Relaxed surfaces of BeAl2Ta2O9 (R-3c)

Miller indices refer to the conventional cell with roughly a = 4.9 Å, c = 38.8 Å. A slab's termination, or an adsorbate's site, needn't be the most stable one. Unless it was free, the lattice is the bulk crystal's, which may come from another functional.

A (1 0 -1 10) slab (16 Al, 8 Be, 72 O and 16 Ta atoms), relaxed in r2SCAN:
112
Lattice="4.7994 0 0 0 19.3425 0 0 0 26.9671" pbc="T T F"
O 3.641 6.93 7.761
O 3.558 16.601 7.761
O 3.479 4.447 8.232
O 1.387 8.545 8.198
O 3.72 14.119 8.232
O 1.013 18.216 8.198
Be 2.738 5.821 8.622
Be 4.462 15.492 8.622
O 4.245 1.861 8.758
O 2.954 11.532 8.758
Al 0.043 0.116 8.928
O 1.066 5.594 8.857
Al 2.357 9.787 8.928
O 1.333 15.265 8.857
Ta 0.076 7.414 8.982
Ta 2.324 17.085 8.982
Ta 0.056 3.803 9.214
Ta 2.344 13.475 9.214
O 3.981 9.295 9.31
O 3.219 18.966 9.31
Al 2.629 1.287 9.754
O 1.798 2.878 9.776
Al 4.57 10.958 9.754
O 0.601 12.549 9.776
O 3.247 6.539 10.112
O 3.952 16.21 10.112
O 0.993 0.503 10.397
O 1.407 10.174 10.397
O 4.047 3.949 10.878
O 3.152 13.621 10.878
O 0.772 7.553 11.022
O 1.628 17.224 11.022
O 3.303 1.516 11.39
O 3.896 11.187 11.39
Al 2.438 3.209 11.621
Al 4.762 12.88 11.621
O 1.579 4.867 11.702
O 0.82 14.538 11.702
Ta 2.381 6.62 11.848
Ta 0.019 16.291 11.848
Be 4.746 8.471 11.966
O 3.188 8.576 11.993
Be 2.453 18.142 11.966
O 4.011 18.248 11.993
Ta 0.108 0.729 12.154
Ta 2.292 10.4 12.154
O 0.871 2.49 12.337
O 1.529 12.162 12.337
Al 0.023 4.202 12.582
Al 2.377 13.874 12.582
O 4.005 5.928 12.733
O 3.194 15.599 12.733
O 0.672 9.479 12.954
O 1.728 19.15 12.954
O 3.244 3.473 13.29
O 3.955 13.144 13.29
O 1.555 6.92 13.677
O 0.844 16.591 13.677
O 4.128 0.914 14.013
O 3.071 10.585 14.013
O 0.794 4.465 14.234
O 1.606 14.136 14.234
Al 4.777 6.191 14.385
Al 2.423 15.862 14.385
O 3.929 7.902 14.63
O 3.271 17.574 14.63
Ta 4.692 9.664 14.813
Ta 2.507 19.335 14.813
O 1.611 1.817 14.974
Be 0.053 1.922 15.002
O 0.788 11.488 14.974
Be 2.347 11.593 15.002
Ta 2.418 3.773 15.119
Ta 4.781 13.444 15.119
O 3.22 5.526 15.265
Al 2.362 7.184 15.346
O 3.979 15.197 15.265
Al 0.038 16.855 15.346
O 1.496 8.877 15.577
O 0.904 18.548 15.577
O 4.028 2.84 15.945
O 3.171 12.511 15.945
O 0.752 6.443 16.089
O 1.647 16.115 16.089
O 3.393 0.219 16.57
O 3.807 9.89 16.57
O 1.552 3.854 16.855
O 0.847 13.525 16.855
O 3.001 7.515 17.191
Al 2.17 9.106 17.213
O 4.198 17.186 17.191
Al 0.23 18.777 17.213
O 0.819 1.098 17.657
O 1.581 10.769 17.657
Ta 4.744 6.589 17.754
Ta 2.456 16.261 17.754
Al 2.443 0.606 18.039
Ta 4.724 2.979 17.985
Al 4.756 10.277 18.039
Ta 2.476 12.65 17.985
O 3.733 4.799 18.11
O 3.466 14.47 18.11
O 0.554 8.532 18.209
O 1.846 18.203 18.209
Be 2.062 4.572 18.346
Be 0.338 14.243 18.346
O 1.32 5.945 18.735
O 1.08 15.617 18.735
O 3.412 1.848 18.769
O 3.787 11.519 18.769
O 1.159 3.463 19.206
O 1.241 13.134 19.206

A (1 1 -2 18) slab (28 Al, 14 Be, 126 O and 28 Ta atoms), relaxed in r2SCAN:
196
Lattice="8.3128 0 0 2.7709 19.7355 0 0 0 28.5214" pbc="T T F"
O 8.237 7.623 7.258
O 6.308 10.138 7.363
O 3.59 11.13 7.934
Ta 7.826 9.288 7.971
O 9.081 10.634 7.97
Be 8.198 6.331 8.084
O 0.924 5.122 8.253
Al 5.069 10.607 8.511
O 3.551 19.319 8.577
Al 2.29 10.491 8.815
O 3.919 5.987 8.989
O 2.112 8.638 9.032
O 1.659 2.104 9.057
O 4.602 16.224 9.085
O 7.112 6.239 9.162
Al 8.412 1.061 9.3
O 6.14 19.286 9.279
O 4.733 9.031 9.355
O 6.709 0.589 9.464
O 4.463 2.375 9.455
O 7.679 2.785 9.494
Al 3.115 1.258 9.56
Ta 1.067 3.939 9.61
Ta 4.377 17.979 9.607
Ta 3.502 7.604 9.734
O 7.108 15.626 9.654
O 7.283 9.064 9.75
Be 5.622 15.255 9.809
Be 4.192 4.72 9.899
O 5.694 11.209 10.139
Ta 6.002 2.287 10.526
O 2.555 11.011 10.516
O 2.746 4.327 10.554
O 5.6 4.436 10.553
O 8.33 17.891 10.718
O 8.221 11.169 10.78
O 2.779 17.892 10.757
Al 5.631 9.348 10.919
O 5.522 14.004 10.904
O 8.336 4.676 10.996
Ta 6.843 6.08 10.965
Al 6.889 19.064 11.015
Al 9.687 19.19 10.964
Ta 6.94 12.448 11.071
O 8.352 13.862 11.117
O 5.577 17.808 11.09
O 0.141 0.694 11.157
O 5.346 7.397 11.161
Al 8.294 9.332 11.216
Ta 8.097 16.007 11.165
O 2.844 0.8 11.313
O 8.303 7.391 11.339
O 2.751 13.861 11.336
O 5.43 0.644 11.4
O 2.792 7.207 11.416
Be 9.713 13.284 11.667
O 4.179 9.376 12.088
O 1.417 9.285 12.242
O 6.982 2.806 12.34
O 1.322 2.907 12.33
Be 8.288 3.73 12.276
O 6.838 9.439 12.275
Ta 2.765 10.753 12.33
O 4.137 16.138 12.369
O 9.705 16.074 12.351
O 4.127 2.835 12.462
Ta 4.13 14.232 12.5
O 6.838 16.066 12.504
Ta 1.422 0.885 12.614
Al 1.358 7.39 12.592
Al 2.736 17.372 12.599
Ta 2.91 4.252 12.744
Al 4.168 7.545 12.712
O 4.217 12.091 12.75
O 9.655 12.16 12.798
Al 5.438 17.409 12.842
O 9.694 18.687 12.842
O 4.229 5.643 12.905
O 6.799 12.146 12.911
O 6.874 18.674 12.919
O 1.357 5.563 13
O 6.948 5.553 12.972
O 4.077 18.697 12.99
Be 4.145 1.641 13.437
Be 5.435 11.693 13.609
O 2.76 7.633 13.906
O 8.337 7.625 13.921
O 8.318 1.061 14.049
O 5.538 7.629 13.971
O 5.563 14.245 14.047
O 2.771 14.319 13.962
O 8.323 14.337 13.997
O 2.811 1.109 14.074
O 5.498 1.086 14.056
Al 5.58 5.698 14.231
Ta 6.998 8.954 14.215
Al 9.757 15.64 14.177
Ta 8.266 18.737 14.151
Ta 6.857 2.505 14.307
Al 8.275 5.761 14.29
Al 6.869 15.555 14.345
O 2.731 10.351 14.447
Ta 8.359 12.458 14.37
O 5.536 10.398 14.473
O 8.357 10.373 14.465
O 2.75 16.949 14.474
O 8.303 16.858 14.525
O 2.782 3.826 14.615
O 5.517 3.835 14.601
O 8.316 3.831 14.551
O 5.542 16.876 14.559
Be 2.878 19.502 14.913
Be 1.397 9.819 15.085
O 4.185 5.897 15.521
O 6.907 5.906 15.55
O 4.236 12.498 15.531
O 1.313 5.816 15.616
O 9.751 12.521 15.602
O 9.826 19.049 15.61
O 6.932 12.508 15.68
Al 2.874 13.786 15.679
O 6.971 19.035 15.723
Al 1.374 3.914 15.809
Ta 2.632 7.208 15.777
O 4.095 19.104 15.771
Al 4.184 4.07 15.929
Ta 4.12 10.574 15.907
Al 5.576 13.823 15.922
O 9.788 15.129 16.017
Ta 4.183 16.963 16.022
O 1.415 8.624 16.06
Ta 2.776 0.706 16.192
O 7.016 2.02 16.246
Be 5.566 7.729 16.245
O 4.22 8.553 16.191
O 6.872 8.653 16.181
O 4.176 15.057 16.152
O 6.921 15.12 16.17
O 4.125 2.175 16.279
O 1.362 2.083 16.434
Be 6.913 17.911 16.854
O 2.75 4.252 17.105
O 8.425 10.815 17.121
O 5.551 4.068 17.182
O 2.698 10.659 17.209
O 5.562 17.334 17.186
Al 5.56 2.127 17.305
O 8.508 4.062 17.36
O 5.4 10.765 17.364
O 2.736 13.387 17.432
Ta 8.528 15.187 17.356
O 8.274 17.333 17.404
O 5.519 6.783 17.525
Al 9.736 12.131 17.506
Ta 9.686 18.747 17.45
Al 8.223 2.112 17.602
Ta 7.011 5.379 17.556
Al 6.939 12.005 17.557
O 2.791 17.19 17.617
O 5.633 0.29 17.741
O 5.534 13.303 17.765
O 8.296 13.304 17.803
O 2.987 0.449 18.005
O 8.255 7.024 17.969
O 2.796 7.133 17.967
Ta 7.853 9.172 17.995
O 8.161 0.251 18.382
Be 1.35 6.74 18.622
Be 2.691 15.939 18.713
O 6.572 2.395 18.771
Ta 2.04 3.855 18.788
Ta 4.475 7.521 18.912
Ta 3.936 13.216 18.914
O 9.517 15.569 18.867
O 6.176 8.675 19.027
Al 2.427 10.201 18.961
O 9.392 9.084 19.066
O 7.146 10.871 19.057
O 0.809 2.428 19.166
Al 5.443 10.399 19.221
O 2.173 11.909 19.243
O 6.743 5.22 19.36
O 3.711 14.97 19.436
O 3.43 2.821 19.49
O 1.623 5.472 19.532
O 3.883 9.355 19.464
Al 3.251 0.968 19.707
O 4.762 11.875 19.944
Al 0.473 0.852 20.01
O 4.618 6.337 20.268
Be 5.657 5.128 20.438
O 1.952 0.329 20.588
O 4.774 0.825 20.552
Ta 6.029 2.171 20.551
O 7.546 1.321 21.158
O 5.618 3.836 21.263
